Relaxed surfaces of Ag4In4TeS7O32 (Cm)

Miller indices refer to the conventional cell with roughly a = 17.0 Å, b = 10.8 Å, c = 7.8 Å, beta = 93.7°. A slab's termination, or an adsorbate's site, needn't be the most stable one. Unless it was free, the lattice is the bulk crystal's, which may come from another functional.

A (001) slab (8 Ag, 8 In, 64 O, 14 S and 2 Te atoms), relaxed in r2SCAN with the first 36 atoms held:
96
Lattice="9.8893 0 0 -3.9603 9.0617 0 0 0 29.2889" pbc="T T F"
O 5.503 1.419 12.45
O 6.832 3.45 12.45
O 1.886 3.485 12.533
O -1.381 5.927 12.467
O 3.491 5.938 12.533
O -0.054 7.953 12.467
O 0.554 1.474 12.619
S 5.435 2.914 12.564
S 0.475 2.973 12.644
S -1.441 7.413 12.618
S 3.395 7.436 12.644
O 4.8 7.964 12.619
O 4.872 3.283 13.843
O -0.115 3.431 13.876
O -1.927 7.731 13.947
O 2.74 7.793 13.876
Ag -2.004 4.773 14.612
Ag 0.753 8.987 14.612
Ag 2.968 4.528 14.677
Ag -3.731 8.912 14.727
O 8.23 1.086 14.958
O 2.857 1.215 15.492
O 1.069 5.771 15.477
O 5.96 5.958 15.492
Te 7.436 1.605 16.476
O 5.72 0.97 16.6
O 7.331 3.432 16.6
S 0.465 6.166 16.726
S 2.362 1.64 16.782
O 2.355 3.14 16.849
O 3.995 5.646 16.849
O -0.938 5.652 16.811
S 5.372 6.241 16.782
O 0.375 7.658 16.811
O 0.95 1.158 16.959
O 5.248 7.727 16.959
O 8.295 1.037 7.544
Ag 0.467 8.616 7.484
Ag -3.758 8.624 7.604
O 2.884 1.189 8.041
O 0.974 6.303 7.95
O 6.027 6.27 8.081
Te 7.445 1.553 9.047
O 5.806 0.705 9.117
O 7.156 3.34 9.209
S 2.375 1.6 9.347
O -0.822 5.368 9.278
S 0.395 6.21 9.282
O 2.27 3.073 9.434
O 4.123 5.498 9.377
S 5.387 6.271 9.388
O 0.996 1.003 9.496
O -0.021 7.593 9.706
O 5.061 7.703 9.73
O 1.323 5.716 10.321
O 3.188 1.134 10.491
O 6.246 5.768 10.487
O 8.177 1.174 10.664
In 2.947 4.53 10.921
In 7.899 4.506 10.865
In 0.967 9.052 10.949
In 9.841 0.03 11.168
O -0.241 3.42 11.419
O 4.678 3.409 11.386
O 2.699 7.931 11.426
O -2.268 7.968 11.53
O 3.135 1.147 17.949
O 1.2 5.691 17.923
O 6.149 5.73 17.936
O 8.139 1.144 18.091
In 2.924 4.551 18.336
In 7.882 4.573 18.301
In 4.884 0.024 18.395
In 9.832 0.053 18.6
O 4.67 3.427 18.78
O -0.285 3.436 18.87
O -2.351 7.942 19.02
O 2.589 7.927 18.997
O -1.139 5.98 19.66
O 3.796 5.969 19.679
O 5.599 1.501 19.838
O 6.791 3.612 19.923
O 0.631 1.546 20.03
S 5.421 2.965 19.972
O 1.843 3.641 19.993
O -0.177 8.168 20.012
S 0.464 3.016 20.076
S -1.443 7.402 20.06
S 3.436 7.381 20.083
O 4.701 8.154 20.142
O 4.8 3.322 21.236
O -0.145 3.438 21.328
O 2.794 7.308 21.382
O -2.008 7.367 21.396
Ag -1.925 4.895 21.73
Ag 3.07 4.853 21.753

A (001) slab (8 Ag, 8 In, 64 O, 14 S and 2 Te atoms), relaxed in r2SCAN with the first 37 atoms held:
96
Lattice="9.8893 0 0 -3.9603 9.0617 0 0 0 28.5582" pbc="T T F"
O -2.245 7.94 11.515
O 5.521 1.408 12.45
O 6.85 3.439 12.45
O 1.903 3.473 12.533
O -1.363 5.915 12.467
O 3.508 5.927 12.533
O -0.037 7.942 12.467
O 0.571 1.462 12.619
S 5.453 2.903 12.564
S 0.492 2.962 12.644
S -1.424 7.402 12.618
S 3.412 7.425 12.644
O 4.818 7.953 12.619
O 4.89 3.271 13.843
O -0.097 3.419 13.876
O -1.91 7.72 13.947
O 2.757 7.782 13.876
Ag -1.987 4.762 14.612
Ag 0.77 8.976 14.612
Ag 2.986 4.517 14.677
Ag -3.714 8.9 14.727
O 8.247 1.075 14.958
O 2.874 1.204 15.492
O 1.086 5.76 15.477
O 5.977 5.946 15.492
Te 7.454 1.594 16.476
O 5.737 0.959 16.6
O 7.348 3.421 16.6
S 0.483 6.155 16.726
S 2.379 1.628 16.782
O 2.373 3.129 16.849
O -0.921 5.64 16.811
O 4.012 5.635 16.849
S 5.39 6.229 16.782
O 0.392 7.647 16.811
O 0.968 1.147 16.959
O 5.266 7.716 16.959
Ag 4.313 3.649 5.067
O 5.945 2.58 5.959
Ag 4.447 1.845 7.165
Ag 6.02 4.248 7.165
Ag 3.148 4.411 7.482
O 2.751 1.072 8.117
O 1.232 5.665 8.068
O 6.048 6.112 8.117
Te 7.556 1.527 8.939
O 5.775 1.009 9.192
O 7.317 3.366 9.192
S 0.567 6.099 9.295
S 2.336 1.583 9.431
O 2.445 3.084 9.428
O -0.817 5.567 9.355
O 4.082 5.587 9.428
S 5.414 6.288 9.431
O 0.501 7.581 9.355
O 0.923 1.205 9.619
O 5.195 7.733 9.619
O 3.144 1.066 10.544
O 1.281 5.632 10.516
O 6.211 5.754 10.544
O 8.135 1.148 10.643
In -1.952 4.491 10.866
In 1.032 9.052 10.866
In 2.967 4.529 11.023
In 9.816 0.048 11.168
O -0.217 3.398 11.416
O 4.694 3.399 11.379
O 2.729 7.9 11.416
O 3.166 1.126 17.923
O 1.22 5.672 17.909
O 6.165 5.71 17.923
O 8.19 1.112 18.054
In 2.958 4.535 18.444
In -1.971 4.572 18.4
In 0.95 9.037 18.4
In 9.882 0.005 18.607
O 4.713 3.387 18.667
O -0.238 3.408 18.752
O -2.228 7.928 18.771
O 2.711 7.915 18.752
O 5.529 1.428 19.798
O 6.835 3.424 19.798
S 5.436 2.914 19.895
O 1.873 3.459 19.903
O -1.411 5.964 19.889
O 3.51 5.96 19.903
O -0.101 7.966 19.889
O 0.525 1.493 20.015
S 0.463 2.983 20.01
S -1.494 7.448 19.995
S 3.381 7.443 20.01
O 4.771 7.982 20.015
O 4.812 3.322 21.116
O -0.162 3.474 21.202
O 2.681 7.819 21.202
O -2.116 7.855 21.217

A (20-1) slab (8 Ag, 8 In, 64 O, 14 S and 2 Te atoms), relaxed in r2SCAN with the first 35 atoms held:
96
Lattice="10.8291 0 0 -5.4145 11.1246 0 0 0 24.9277" pbc="T T F"
O -2.834 10.354 10.202
O 2.834 10.354 10.202
S 2.665 0.572 10.733
S 8.164 0.572 10.733
Ag -2.897 8.083 11.05
Ag 2.897 8.083 11.05
In 5.415 2.487 11.175
In 0 2.597 11.281
S 2.748 4.49 11.622
S 8.081 4.49 11.622
O -2.808 5.865 12.045
O 2.808 5.865 12.045
O 3.948 3.744 12.139
O 6.881 3.744 12.139
O 2.67 0.655 12.214
O 8.159 0.655 12.214
O -1.536 3.811 12.194
O 1.536 3.811 12.194
O -1.471 9.205 12.713
O 1.471 9.205 12.713
O 0 6.593 12.846
O 5.415 1.211 12.868
O 0 1.307 12.952
O 5.415 7.149 13.045
O -4.216 9.241 12.964
O 4.216 9.241 12.964
Te 0 8.311 13.346
S 5.415 8.519 13.496
In -2.715 10.473 13.902
In 2.715 10.473 13.902
Ag 5.415 4.923 13.961
Ag 0 4.756 14.178
S 5.415 1.317 14.349
S 0 1.31 14.428
O 5.415 2.671 14.855
O 0 7.502 7.128
O -1.468 4.445 7.183
O 1.468 4.445 7.183
O 5.415 7.497 7.166
O 0 1.806 7.317
O 4.213 4.296 7.498
O 6.616 4.296 7.498
O 5.415 2.2 7.666
Te 0 3.541 7.799
S 5.415 3.599 8.039
In 2.749 5.528 8.441
In 8.08 5.528 8.441
Ag 5.415 11.049 8.538
S 0 7.57 8.559
S 5.415 7.591 8.595
Ag 0 11.091 8.559
O -1.227 6.856 9.144
O 1.227 6.856 9.144
O 0 8.915 9.149
O 4.189 6.886 9.192
O 6.64 6.886 9.192
O 5.415 8.931 9.183
O 5.415 3.791 9.524
O 0 3.835 9.596
O 3.918 1.233 10.234
O 6.911 1.233 10.234
O 2.713 4.306 10.151
O 8.116 4.306 10.151
O 1.493 1.375 10.252
O 9.336 1.375 10.252
O 1.212 0.566 14.893
O 4.205 0.583 14.851
O 6.624 0.583 14.851
O 9.617 0.566 14.893
O 0 2.632 15.024
O 5.415 8.68 14.967
O 0 8.686 15.117
O -2.697 9.192 15.604
O 2.697 9.192 15.604
O 3.932 6.098 15.984
O 6.897 6.098 15.984
O 2.704 4.045 16.135
O 8.125 4.045 16.135
O -1.473 6.099 16.068
O 1.473 6.099 16.068
Ag 2.716 1.846 16.604
Ag 8.113 1.846 16.604
S 2.725 5.417 16.649
S 8.105 5.417 16.649
In 5.415 7.473 16.67
In 0 7.476 16.791
S -2.719 9.377 17.089
S 2.719 9.377 17.089
O -2.722 10.775 17.469
O 2.722 10.775 17.469
O -3.939 8.689 17.615
O 3.939 8.689 17.615
O -1.524 8.686 17.668
O 1.524 8.686 17.668
O 2.774 5.577 18.072
O 8.055 5.577 18.072
